Relaxed structures from a DFT study of O on N's site next to Si on Al's site in AlN (P63mc)

They can include metastable forms and reference structures, such as a clean host or a free molecule. Learned potentials proposed many of the starting structures, and made any amorphous part.

A periodic cell (Al149N149OSi, charge +2), relaxed in DD-r2SCAN (23.6% exact exchange):
300
Lattice="15.468 0 0 -7.734 13.3956 0 0 0 14.8518" pbc="T T T"
N 0.001 1.787 1.889
N 3.103 1.806 1.893
N 6.175 1.806 1.893
N 9.277 1.787 1.889
N 12.373 1.786 1.889
N -1.547 4.467 1.889
N 1.546 4.466 1.89
N 7.732 4.466 1.89
N 10.825 4.467 1.889
N 4.639 4.582 1.941
N -3.095 7.145 1.89
N 0.021 7.144 1.893
N 3.193 7.086 1.941
N 6.085 7.086 1.941
N 9.257 7.144 1.893
N -4.645 9.822 1.891
N -1.545 9.822 1.891
N 1.557 9.805 1.893
N 4.639 9.823 1.89
N 7.721 9.805 1.893
N -6.188 12.502 1.89
N -3.095 12.506 1.891
N -0.002 12.502 1.89
N 3.091 12.501 1.889
N 6.187 12.501 1.889
Si 4.639 6.251 2.4
Al 1.544 0.893 2.471
Al 4.639 0.89 2.476
Al 7.734 0.893 2.471
Al 10.827 0.894 2.472
Al 13.919 0.894 2.472
Al -0.013 3.566 2.473
Al 3.065 3.572 2.476
Al 6.213 3.572 2.476
Al 9.291 3.566 2.473
Al 12.373 3.572 2.472
Al 1.532 6.228 2.476
Al 7.746 6.228 2.476
Al -1.549 6.251 2.471
Al 10.827 6.251 2.471
Al -3.095 8.932 2.474
Al -0.004 8.932 2.476
Al 9.282 8.932 2.476
Al 3.105 8.954 2.476
Al 6.173 8.954 2.476
Al -4.641 11.609 2.474
Al -1.549 11.609 2.474
Al 1.546 11.611 2.471
Al 4.639 11.623 2.473
Al 7.732 11.611 2.471
O 4.639 6.252 4.221
N 1.546 0.897 4.362
N 4.639 0.9 4.366
N 7.732 0.897 4.362
N 10.826 0.893 4.363
N 13.92 0.893 4.363
N 0.001 3.574 4.363
N 3.095 3.589 4.359
N 6.183 3.589 4.358
N 9.277 3.574 4.363
N 12.373 3.573 4.363
N 1.562 6.246 4.359
N 7.716 6.246 4.358
N -1.544 6.25 4.362
N 10.822 6.25 4.362
N -3.095 8.93 4.365
N 0.004 8.927 4.366
N 3.105 8.92 4.358
N 6.173 8.92 4.358
N 9.274 8.927 4.366
N -4.643 11.61 4.365
N -1.547 11.61 4.365
N 1.549 11.607 4.362
N 4.639 11.607 4.363
N 7.729 11.607 4.362
Al -3.095 7.145 4.949
Al -6.188 12.503 4.949
Al -0.002 12.503 4.949
Al -0.005 1.784 4.952
Al 3.088 1.774 4.953
Al 6.19 1.774 4.953
Al 9.283 1.784 4.952
Al 12.373 1.786 4.95
Al 4.639 4.379 4.967
Al -1.552 4.463 4.952
Al 1.531 4.457 4.963
Al 7.747 4.457 4.963
Al 10.83 4.463 4.952
Al -0.014 7.147 4.953
Al 9.292 7.147 4.953
Al 3.017 7.188 4.967
Al 6.261 7.188 4.967
Al -4.64 9.825 4.951
Al -1.55 9.825 4.951
Al 1.537 9.834 4.953
Al 4.639 9.84 4.963
Al 7.741 9.834 4.953
Al -3.095 12.5 4.951
Al 3.092 12.507 4.952
Al 6.186 12.507 4.952
N 0 1.787 6.84
N 3.094 1.795 6.838
N 6.184 1.795 6.838
N 9.278 1.787 6.84
N 12.373 1.786 6.84
N -1.547 4.466 6.84
N 1.547 4.466 6.842
N 4.639 4.488 6.814
N 7.731 4.466 6.842
N 10.825 4.466 6.84
N -3.095 7.143 6.839
N 0.007 7.142 6.838
N 3.112 7.133 6.814
N 6.166 7.133 6.814
N 9.271 7.142 6.838
N -4.644 9.822 6.84
N -1.546 9.822 6.84
N 1.552 9.818 6.838
N 4.639 9.822 6.842
N 7.726 9.818 6.838
N -6.19 12.503 6.839
N -3.095 12.505 6.84
N 0 12.503 6.839
N 3.093 12.501 6.84
N 6.185 12.501 6.84
Al 1.544 0.893 7.428
Al 4.639 0.892 7.429
Al 7.734 0.893 7.428
Al 10.827 0.894 7.427
Al 13.919 0.894 7.427
Al -0.007 3.569 7.432
Al 3.085 3.571 7.435
Al 6.193 3.571 7.435
Al 9.285 3.569 7.432
Al 12.373 3.572 7.427
Al 1.541 6.246 7.435
Al 7.737 6.246 7.435
Al -1.549 6.25 7.428
Al 10.827 6.25 7.428
Al -3.095 8.93 7.427
Al -0.002 8.931 7.429
Al 3.095 8.938 7.435
Al 6.183 8.938 7.435
Al 9.28 8.931 7.429
Al -4.642 11.61 7.427
Al -1.548 11.61 7.427
Al 1.546 11.611 7.428
Al 4.639 11.616 7.432
Al 7.732 11.611 7.428
Al 4.639 6.251 7.457
N 1.547 0.895 9.317
N 4.639 0.896 9.318
N 7.731 0.895 9.317
N 10.825 0.893 9.317
N 13.921 0.893 9.317
N 0.002 3.574 9.32
N 3.097 3.577 9.318
N 6.181 3.577 9.318
N 9.276 3.574 9.32
N 12.373 3.573 9.317
N -1.546 6.252 9.317
N 1.552 6.253 9.318
N 4.639 6.252 9.329
N 7.726 6.253 9.318
N 10.824 6.252 9.317
N -3.095 8.93 9.316
N 0.001 8.929 9.318
N 3.094 8.924 9.318
N 6.184 8.924 9.318
N 9.277 8.929 9.318
N -4.642 11.61 9.316
N -1.548 11.61 9.316
N 1.546 11.607 9.317
N 4.639 11.606 9.32
N 7.732 11.607 9.317
Al -0.002 1.785 9.903
Al 3.092 1.784 9.905
Al 6.186 1.784 9.905
Al 9.28 1.785 9.903
Al 12.373 1.786 9.901
Al -1.549 4.466 9.903
Al 1.545 4.465 9.908
Al 4.639 4.461 9.917
Al 7.733 4.465 9.908
Al 10.827 4.466 9.903
Al -3.095 7.145 9.902
Al -0.003 7.146 9.905
Al 3.089 7.147 9.917
Al 6.19 7.147 9.917
Al 9.281 7.146 9.905
Al -4.641 9.824 9.901
Al -1.549 9.824 9.901
Al 1.544 9.825 9.905
Al 4.639 9.824 9.908
Al 7.734 9.825 9.905
Al -6.188 12.502 9.902
Al -3.095 12.502 9.901
Al -0.002 12.502 9.902
Al 3.091 12.504 9.903
Al 6.187 12.504 9.903
N 0 1.786 11.794
N 3.092 1.789 11.798
N 6.186 1.789 11.798
N 9.279 1.786 11.794
N 12.373 1.786 11.792
N -1.548 4.466 11.794
N 1.548 4.467 11.802
N 4.639 4.465 11.807
N 7.73 4.467 11.802
N 10.826 4.466 11.794
N -3.095 7.144 11.794
N 0.001 7.143 11.798
N 3.092 7.145 11.807
N 6.186 7.145 11.807
N 9.277 7.143 11.798
N -4.642 9.823 11.793
N -1.547 9.823 11.793
N 1.548 9.822 11.798
N 4.639 9.82 11.802
N 7.73 9.822 11.798
N -6.189 12.503 11.794
N -3.095 12.504 11.793
N -0.001 12.503 11.794
N 3.092 12.502 11.794
N 6.186 12.502 11.794
Al 1.544 0.892 12.376
Al 4.639 0.89 12.376
Al 7.734 0.892 12.376
Al 10.827 0.894 12.374
Al 13.919 0.894 12.374
Al -0.005 3.57 12.375
Al 3.09 3.569 12.381
Al 6.189 3.569 12.381
Al 9.283 3.57 12.375
Al 12.373 3.571 12.375
Al -1.55 6.251 12.376
Al 1.541 6.251 12.381
Al 4.639 6.252 12.367
Al 7.737 6.251 12.381
Al 10.828 6.251 12.376
Al -3.095 8.931 12.375
Al -0.004 8.932 12.376
Al 3.09 8.935 12.381
Al 6.188 8.935 12.381
Al 9.282 8.932 12.376
Al -4.641 11.609 12.375
Al -1.549 11.609 12.375
Al 1.545 11.612 12.376
Al 4.639 11.614 12.375
Al 7.733 11.612 12.376
N 1.547 0.895 14.271
N 4.639 0.894 14.27
N 7.731 0.895 14.271
N 10.826 0.893 14.267
N 13.92 0.893 14.267
N -0.001 3.573 14.268
N 3.098 3.578 14.287
N 6.18 3.578 14.287
N 9.279 3.573 14.268
N 12.373 3.573 14.267
N -1.546 6.252 14.271
N 1.553 6.254 14.287
N 4.639 6.252 14.271
N 7.725 6.254 14.287
N 10.824 6.252 14.271
N -3.095 8.931 14.268
N 0 8.93 14.27
N 3.094 8.923 14.287
N 6.184 8.922 14.287
N 9.278 8.93 14.27
N -4.642 11.61 14.268
N -1.548 11.61 14.268
N 1.546 11.607 14.271
N 4.639 11.609 14.268
N 7.732 11.607 14.271
Al -0.003 1.784 14.848
Al 3.093 1.78 14.848
Al 6.185 1.78 14.848
Al 9.281 1.784 14.848
Al 12.373 1.786 14.849
Al -1.551 4.465 14.848
Al 1.537 4.46 14.847
Al 4.639 4.472 14.819
Al 7.741 4.46 14.847
Al 10.829 4.465 14.848
Al -3.095 7.146 14.848
Al -0.006 7.148 14.848
Al 3.098 7.141 14.819
Al 6.18 7.141 14.819
Al 9.284 7.148 14.848
Al -4.64 9.825 14.849
Al -1.55 9.825 14.849
Al 1.54 9.826 14.848
Al 4.639 9.834 14.847
Al 7.738 9.826 14.848
Al -6.187 12.502 14.848
Al -3.095 12.5 14.849
Al -0.003 12.502 14.848
Al 3.092 12.506 14.848
Al 6.186 12.506 14.848

A periodic cell (Al149N149OSi), relaxed in DD-r2SCAN (23.6% exact exchange):
300
Lattice="15.468 0 0 -7.734 13.3956 0 0 0 14.8518" pbc="T T T"
Al 0.003 1.786 0.003
Al 9.283 1.783 0
Al 12.377 1.784 0.003
Al -1.543 4.464 0.007
Al 1.552 4.467 0.004
Al 10.831 4.464 0
Al -3.089 7.144 0.003
Al 0.011 7.142 0.014
Al 3.109 7.135 0.003
Al -4.64 9.822 -0.001
Al -1.546 9.823 0.006
Al 1.554 9.815 0.014
Al 4.641 9.817 0.004
Al -6.187 12.502 -0.001
Al -3.093 12.502 -0.001
Al 0.003 12.498 0.003
Al 3.096 12.5 0.007
Al 6.188 12.5 0.003
N 4.648 4.406 1.817
N 6.242 7.167 1.817
N 0.003 1.79 1.896
N 3.094 1.779 1.886
N 6.198 1.772 1.882
N 9.287 1.779 1.89
N 12.379 1.783 1.894
N -1.538 4.465 1.898
N 1.556 4.478 1.904
N 7.739 4.462 1.887
N 10.836 4.463 1.89
N -3.079 7.144 1.893
N 0.027 7.14 1.912
N 3.15 7.112 1.914
N 9.298 7.142 1.882
N -4.637 9.823 1.889
N -1.542 9.82 1.897
N 1.564 9.801 1.912
N 4.633 9.809 1.904
N 7.74 9.826 1.886
N -6.188 12.503 1.891
N -3.092 12.499 1.889
N 0.007 12.49 1.893
N 3.097 12.495 1.898
N 6.186 12.497 1.896
Al 4.742 6.192 2.334
Al 1.55 0.892 2.475
Al 4.647 0.891 2.47
Al 7.741 0.883 2.475
Al 10.833 0.887 2.478
Al 13.925 0.891 2.477
Al 0.01 3.578 2.481
Al 3.105 3.568 2.451
Al 6.198 3.559 2.485
Al 9.288 3.568 2.473
Al 12.382 3.57 2.478
Al 7.75 6.248 2.485
Al 10.84 6.25 2.475
Al -1.533 6.251 2.481
Al 1.584 6.261 2.506
Al -3.092 8.93 2.477
Al 0.002 8.929 2.488
Al 3.103 8.893 2.506
Al 6.196 8.922 2.451
Al 9.286 8.925 2.47
Al -4.64 11.609 2.473
Al -1.546 11.608 2.477
Al 1.553 11.597 2.481
Al 4.64 11.597 2.481
Al 7.736 11.607 2.475
O 5.308 5.865 3.965
N 3.118 3.604 4.345
N 6.172 8.893 4.345
N 1.553 0.901 4.366
N 4.64 0.888 4.363
N 7.751 0.868 4.366
N 10.838 0.881 4.369
N 13.928 0.889 4.368
N 6.23 3.492 4.375
N 0.026 3.595 4.375
N 9.304 3.558 4.362
N 12.39 3.569 4.369
N 10.857 6.249 4.366
N -1.536 6.255 4.372
N 1.573 6.329 4.43
N 7.824 6.254 4.375
N -3.099 8.933 4.37
N -0.02 8.942 4.38
N 3.039 8.868 4.43
N 9.285 8.933 4.363
N -4.645 11.612 4.364
N -1.552 11.612 4.37
N 1.548 11.598 4.372
N 4.634 11.576 4.375
N 7.73 11.6 4.366
Al 0.007 1.795 4.948
Al 3.105 1.802 4.939
Al 9.288 1.776 4.948
Al 4.692 4.467 4.905
Al 7.752 4.454 4.932
Al 10.84 4.463 4.948
Al 6.211 7.098 4.905
Al -4.645 9.829 4.95
Al 7.726 9.805 4.939
Al -6.191 12.504 4.947
Al -3.101 12.504 4.95
Al 6.182 12.492 4.948
Al 6.203 1.75 4.957
Al 12.38 1.783 4.952
Al -1.537 4.47 4.956
Al 1.579 4.495 4.963
Al -3.085 7.147 4.955
Al 9.32 7.148 4.957
Al -0.022 7.171 4.978
Al -1.564 9.833 4.96
Al 1.513 9.828 4.978
Al 4.63 9.78 4.963
Al 0.001 12.493 4.955
Al 3.094 12.491 4.956
Si 3.094 7.143 5.097
N -0.002 1.791 6.839
N 3.091 1.801 6.832
N 6.184 1.782 6.848
N 9.281 1.783 6.841
N 12.375 1.786 6.843
N -1.549 4.47 6.847
N 4.639 4.487 6.802
N 7.737 4.463 6.83
N 10.83 4.466 6.841
N -3.105 7.15 6.846
N 6.167 7.134 6.802
N 9.283 7.149 6.848
N -4.65 9.829 6.841
N 7.72 9.817 6.832
N -6.194 12.506 6.838
N -3.103 12.508 6.841
N -0.01 12.509 6.846
N 3.088 12.502 6.847
N 6.181 12.501 6.839
N 1.543 4.486 6.85
N -0.041 7.159 6.862
N 2.962 7.22 6.905
N -1.563 9.833 6.851
N 4.62 9.816 6.85
N 1.513 9.851 6.862
Al 1.546 0.899 7.419
Al 4.634 0.898 7.423
Al 7.731 0.898 7.429
Al 10.828 0.894 7.427
Al 13.921 0.893 7.424
Al -0.003 3.574 7.427
Al 3.096 3.588 7.413
Al 6.184 3.58 7.403
Al 9.281 3.572 7.418
Al 12.373 3.571 7.427
Al 7.725 6.249 7.403
Al -1.572 6.253 7.44
Al 4.587 6.282 7.358
Al 10.822 6.251 7.429
Al -3.106 8.935 7.432
Al -0.022 8.943 7.448
Al 6.174 8.92 7.413
Al 9.273 8.933 7.423
Al -4.647 11.613 7.425
Al -1.557 11.618 7.432
Al 1.532 11.63 7.44
Al 4.637 11.61 7.427
Al 7.728 11.607 7.419
Al 1.476 6.26 7.471
Al 3.05 8.987 7.471
N 1.544 0.896 9.311
N 4.634 0.896 9.312
N 7.732 0.897 9.319
N 10.827 0.894 9.319
N 13.92 0.893 9.316
N -0.004 3.573 9.318
N 3.09 3.58 9.306
N 6.179 3.579 9.299
N 9.28 3.572 9.31
N 12.373 3.572 9.319
N -1.557 6.253 9.329
N 1.523 6.253 9.345
N 4.617 6.265 9.276
N 7.724 6.255 9.299
N 10.823 6.25 9.319
N -3.101 8.932 9.323
N -0.01 8.936 9.336
N 3.08 8.95 9.345
N 6.179 8.929 9.306
N 9.275 8.934 9.313
N -4.645 11.612 9.316
N -1.552 11.614 9.323
N 1.54 11.618 9.329
N 4.637 11.612 9.318
N 7.73 11.61 9.311
Al -0.002 1.787 9.9
Al 3.091 1.791 9.893
Al 6.182 1.792 9.889
Al 9.28 1.788 9.9
Al 12.374 1.786 9.903
Al -1.551 4.465 9.908
Al 1.541 4.464 9.906
Al 4.635 4.479 9.88
Al 7.731 4.467 9.881
Al 10.825 4.464 9.9
Al -3.103 7.146 9.909
Al 6.172 7.141 9.88
Al 9.273 7.145 9.889
Al -0.018 7.151 9.924
Al 3.081 7.152 9.899
Al -4.648 9.826 9.902
Al -1.558 9.829 9.912
Al 1.532 9.835 9.924
Al 4.638 9.829 9.906
Al 7.728 9.823 9.893
Al -6.192 12.505 9.897
Al -3.1 12.507 9.902
Al -0.007 12.509 9.909
Al 3.091 12.505 9.908
Al 6.185 12.504 9.9
N -0.001 1.787 11.793
N 3.092 1.786 11.783
N 6.187 1.784 11.78
N 9.282 1.785 11.792
N 12.375 1.785 11.794
N -1.547 4.466 11.799
N 1.543 4.466 11.794
N 4.639 4.468 11.777
N 7.737 4.463 11.771
N 10.829 4.464 11.792
N -3.094 7.145 11.799
N -0.004 7.147 11.81
N 3.093 7.145 11.791
N 6.184 7.144 11.777
N 9.282 7.145 11.78
N -4.642 9.825 11.792
N -1.55 9.825 11.802
N 1.542 9.825 11.81
N 4.638 9.826 11.794
N 7.733 9.825 11.783
N -6.19 12.504 11.788
N -3.096 12.503 11.792
N -0.001 12.502 11.799
N 3.093 12.502 11.799
N 6.185 12.503 11.793
Al 1.546 0.893 12.374
Al 4.64 0.895 12.37
Al 7.733 0.894 12.374
Al 10.828 0.893 12.379
Al 13.922 0.893 12.379
Al 0 3.572 12.382
Al 3.09 3.57 12.363
Al 6.193 3.57 12.354
Al 9.281 3.572 12.373
Al 12.374 3.571 12.379
Al 7.738 6.247 12.354
Al -1.549 6.251 12.388
Al 1.547 6.252 12.38
Al 4.64 6.251 12.367
Al 10.826 6.251 12.374
Al -3.097 8.931 12.381
Al -0.004 8.932 12.393
Al 3.093 8.929 12.38
Al 6.187 8.934 12.363
Al 9.279 8.929 12.37
Al -4.643 11.611 12.375
Al -1.55 11.611 12.381
Al 1.546 11.611 12.388
Al 4.64 11.609 12.382
Al 7.733 11.61 12.374
N 3.086 3.564 14.249
N 6.203 3.561 14.239
N 7.751 6.243 14.239
N 6.19 8.941 14.249
N 1.546 0.891 14.265
N 4.643 0.892 14.261
N 7.739 0.887 14.265
N 10.831 0.889 14.271
N 13.924 0.891 14.271
N 0.004 3.573 14.274
N 9.286 3.569 14.265
N 12.379 3.57 14.271
N 4.653 6.243 14.261
N 10.836 6.249 14.265
N -1.538 6.251 14.279
N 1.557 6.252 14.275
N -3.092 8.93 14.271
N 0.003 8.928 14.284
N 3.098 8.92 14.275
N 9.282 8.929 14.261
N -4.641 11.609 14.267
N -1.546 11.608 14.271
N 1.551 11.602 14.279
N 4.641 11.605 14.274
N 7.735 11.61 14.265
Al 3.095 1.782 14.845
Al 6.194 1.782 14.846
Al 4.648 4.436 14.805
Al 7.737 4.463 14.845
Al 9.288 7.14 14.846
Al 6.217 7.152 14.805
Al 7.738 9.824 14.845

A periodic cell (Al149N149OSi, charge -1, net moment 1 μB), relaxed in DD-r2SCAN (23.6% exact exchange):
300
Lattice="15.468 0 0 -7.734 13.3956 0 0 0 14.8518" pbc="T T T"
Al 0.001 1.788 0.006
Al 6.191 1.788 0.003
Al 9.28 1.786 0.006
Al 12.374 1.786 0.007
Al -1.544 4.465 0.01
Al 1.55 4.469 0
Al 7.729 4.468 0.003
Al 10.827 4.465 0.006
Al -3.091 7.143 0.007
Al 0.009 7.142 0.009
Al 9.28 7.14 0.003
Al -4.641 9.822 0
Al -1.546 9.823 0.006
Al 1.553 9.817 0.009
Al 4.639 9.818 0
Al -6.188 12.503 0
Al -3.093 12.504 0
Al 0.002 12.5 0.007
Al 3.095 12.5 0.01
Al 6.186 12.5 0.006
N 4.633 4.4 1.789
N 6.24 7.183 1.789
N 0.001 1.792 1.898
N 3.09 1.771 1.874
N 6.192 1.783 1.891
N 9.282 1.785 1.896
N 12.375 1.785 1.897
N -1.541 4.466 1.9
N 1.553 4.48 1.892
N 7.724 4.471 1.897
N 10.829 4.464 1.896
N -3.085 7.144 1.896
N 0.02 7.144 1.899
N 3.144 7.115 1.891
N 9.285 7.141 1.891
N -4.638 9.823 1.889
N -1.545 9.822 1.894
N 1.557 9.806 1.899
N 4.63 9.811 1.892
N 7.745 9.833 1.874
N -6.188 12.503 1.89
N -3.092 12.5 1.889
N 0.004 12.495 1.896
N 3.096 12.497 1.9
N 6.182 12.498 1.898
Al 4.738 6.195 2.283
Al 3.099 3.562 2.445
Al 6.199 8.93 2.445
Al 1.549 0.893 2.477
Al 4.644 0.894 2.474
Al 7.733 0.891 2.482
Al 10.828 0.889 2.483
Al 13.923 0.892 2.481
Al 0.015 3.584 2.491
Al 6.173 3.58 2.513
Al 9.273 3.576 2.482
Al 12.378 3.574 2.483
Al -1.533 6.254 2.484
Al 1.583 6.267 2.509
Al 7.72 6.26 2.513
Al 10.829 6.253 2.482
Al -3.093 8.93 2.479
Al 0.002 8.929 2.487
Al 3.098 8.891 2.509
Al 9.282 8.926 2.474
Al -4.641 11.609 2.475
Al -1.547 11.609 2.479
Al 1.551 11.596 2.484
Al 4.637 11.59 2.491
Al 7.735 11.608 2.477
O 5.325 5.856 3.886
N 3.104 3.558 4.322
N 6.204 8.928 4.322
N 1.55 0.894 4.366
N 4.639 0.881 4.364
N 7.741 0.877 4.371
N 10.833 0.882 4.373
N 13.927 0.89 4.371
N 6.188 3.519 4.4
N 0.037 3.604 4.381
N 9.286 3.569 4.37
N 12.387 3.572 4.373
N -1.539 6.259 4.373
N 1.575 6.345 4.403
N 7.78 6.277 4.4
N 10.845 6.253 4.371
N -3.098 8.934 4.37
N -0.027 8.946 4.376
N 3.026 8.859 4.403
N 9.291 8.937 4.364
N -4.643 11.611 4.366
N -1.552 11.612 4.37
N 1.544 11.598 4.373
N 4.631 11.562 4.381
N 7.734 11.606 4.366
Al 0.012 1.803 4.947
Al 3.104 1.796 4.938
Al 9.28 1.783 4.95
Al 7.717 4.475 4.941
Al 10.83 4.467 4.95
Al 4.59 4.566 4.926
Al 6.075 7.137 4.926
Al 7.73 9.809 4.938
Al -6.191 12.504 4.948
Al 6.178 12.483 4.947
Al 6.188 1.772 4.961
Al 12.378 1.784 4.952
Al -1.528 4.473 4.954
Al 1.627 4.532 4.962
Al -3.088 7.147 4.954
Al 9.293 7.15 4.961
Al 0 7.17 4.966
Al 4.623 9.72 4.962
Al -4.644 9.827 4.951
Al -1.561 9.831 4.959
Al 1.524 9.81 4.966
Al -3.099 12.503 4.951
Al 0 12.496 4.954
Al 3.096 12.482 4.954
Si 3.235 7.062 5.138
N -0.001 1.789 6.84
N 3.092 1.795 6.835
N 9.283 1.782 6.843
N 12.375 1.785 6.844
N -1.548 4.469 6.847
N 4.653 4.468 6.847
N 7.743 4.46 6.843
N 10.832 4.465 6.843
N -3.1 7.149 6.847
N 6.191 7.132 6.847
N -4.646 9.828 6.844
N 7.725 9.82 6.835
N -6.191 12.505 6.841
N -3.101 12.504 6.844
N -0.008 12.505 6.847
N 3.09 12.501 6.847
N 6.184 12.501 6.84
N 6.188 1.773 6.854
N 1.547 4.479 6.857
N -0.032 7.156 6.857
N 2.987 7.206 6.936
N 9.292 7.15 6.854
N -1.56 9.831 6.852
N 1.521 9.845 6.857
N 4.628 9.816 6.857
Al 1.548 0.899 7.418
Al 4.636 0.897 7.423
Al 7.734 0.894 7.428
Al 10.828 0.892 7.426
Al 13.923 0.892 7.421
Al 0.003 3.575 7.42
Al 3.103 3.587 7.419
Al 6.19 3.573 7.407
Al 9.282 3.571 7.418
Al 12.376 3.572 7.426
Al 7.735 6.248 7.407
Al -1.563 6.254 7.433
Al 4.605 6.272 7.372
Al 10.827 6.251 7.428
Al -3.103 8.933 7.43
Al -0.014 8.938 7.44
Al 6.179 8.915 7.419
Al 9.275 8.932 7.423
Al -4.645 11.612 7.425
Al -1.554 11.616 7.43
Al 1.536 11.622 7.433
Al 4.639 11.605 7.42
Al 7.729 11.606 7.418
Al 1.492 6.255 7.462
Al 3.063 8.975 7.462
N 1.544 0.894 9.311
N 4.636 0.892 9.315
N 7.736 0.893 9.32
N 10.829 0.893 9.319
N 13.92 0.893 9.315
N -0.005 3.571 9.316
N 3.089 3.573 9.315
N 6.189 3.571 9.31
N 9.286 3.569 9.312
N 12.375 3.571 9.319
N 7.736 6.25 9.31
N 10.829 6.249 9.32
N -1.555 6.252 9.326
N 1.524 6.251 9.344
N 4.625 6.26 9.295
N -3.099 8.931 9.323
N -0.009 8.935 9.331
N 6.184 8.933 9.315
N 9.279 8.934 9.315
N 3.082 8.95 9.344
N -4.643 11.611 9.317
N -1.55 11.613 9.323
N 1.542 11.616 9.326
N 4.639 11.614 9.316
N 7.731 11.611 9.311
Al -0.002 1.787 9.897
Al 3.092 1.787 9.892
Al 6.186 1.788 9.89
Al 9.282 1.787 9.901
Al 12.375 1.786 9.902
Al -1.549 4.465 9.904
Al 1.541 4.463 9.9
Al 4.641 4.473 9.876
Al 7.737 4.463 9.883
Al 10.827 4.464 9.901
Al -3.099 7.145 9.907
Al -0.014 7.149 9.917
Al 3.085 7.149 9.89
Al 6.18 7.14 9.876
Al 9.279 7.144 9.89
Al -4.645 9.825 9.901
Al -1.554 9.828 9.908
Al 1.536 9.833 9.917
Al 4.639 9.829 9.9
Al 7.732 9.824 9.892
Al -6.191 12.504 9.895
Al -3.098 12.505 9.901
Al -0.004 12.507 9.907
Al 3.093 12.504 9.904
Al 6.185 12.504 9.897
N -0.002 1.786 11.79
N 3.092 1.781 11.782
N 6.188 1.78 11.78
N 9.282 1.785 11.794
N 12.374 1.786 11.795
N -1.548 4.466 11.796
N 1.54 4.464 11.788
N 4.64 4.464 11.776
N 7.741 4.461 11.772
N 10.829 4.464 11.794
N -3.094 7.145 11.798
N -0.006 7.148 11.804
N 3.092 7.145 11.786
N 6.188 7.145 11.776
N 9.286 7.146 11.78
N -4.641 9.825 11.792
N -1.55 9.825 11.799
N 1.541 9.827 11.804
N 4.638 9.829 11.788
N 7.737 9.828 11.782
N -6.189 12.503 11.787
N -3.095 12.502 11.792
N -0.001 12.502 11.798
N 3.092 12.503 11.796
N 6.186 12.504 11.79
Al 1.545 0.893 12.372
Al 4.641 0.894 12.37
Al 7.733 0.894 12.378
Al 10.827 0.893 12.381
Al 13.921 0.893 12.38
Al -0.001 3.572 12.38
Al 3.088 3.569 12.354
Al 6.195 3.568 12.35
Al 9.28 3.572 12.378
Al 12.374 3.572 12.381
Al 7.741 6.246 12.35
Al -1.549 6.251 12.386
Al 1.546 6.252 12.371
Al 4.641 6.251 12.357
Al 10.826 6.251 12.378
Al -3.096 8.931 12.381
Al -0.004 8.932 12.387
Al 3.093 8.93 12.371
Al 6.187 8.936 12.354
Al 9.28 8.929 12.37
Al -4.643 11.611 12.375
Al -1.549 11.611 12.381
Al 1.546 11.611 12.386
Al 4.64 11.61 12.38
Al 7.733 11.611 12.372
N 3.079 3.561 14.236
N 6.203 3.561 14.233
N 4.651 6.245 14.25
N 7.752 6.243 14.233
N 6.189 8.948 14.236
N 1.542 0.891 14.262
N 4.644 0.892 14.26
N 7.737 0.889 14.269
N 10.828 0.891 14.273
N 13.921 0.893 14.272
N 0 3.573 14.27
N 9.282 3.571 14.27
N 12.376 3.572 14.273
N -1.542 6.251 14.276
N 1.553 6.252 14.263
N 10.832 6.25 14.269
N -3.092 8.93 14.27
N 0.001 8.93 14.276
N 3.095 8.924 14.263
N 9.283 8.928 14.26
N -4.641 11.61 14.266
N -1.546 11.608 14.27
N 1.549 11.606 14.276
N 4.639 11.609 14.27
N 7.734 11.614 14.262
Al 3.092 1.781 14.84
Al 4.643 4.432 14.789
Al 3.104 7.138 14.843
Al 6.217 7.158 14.789
Al 7.737 9.827 14.84
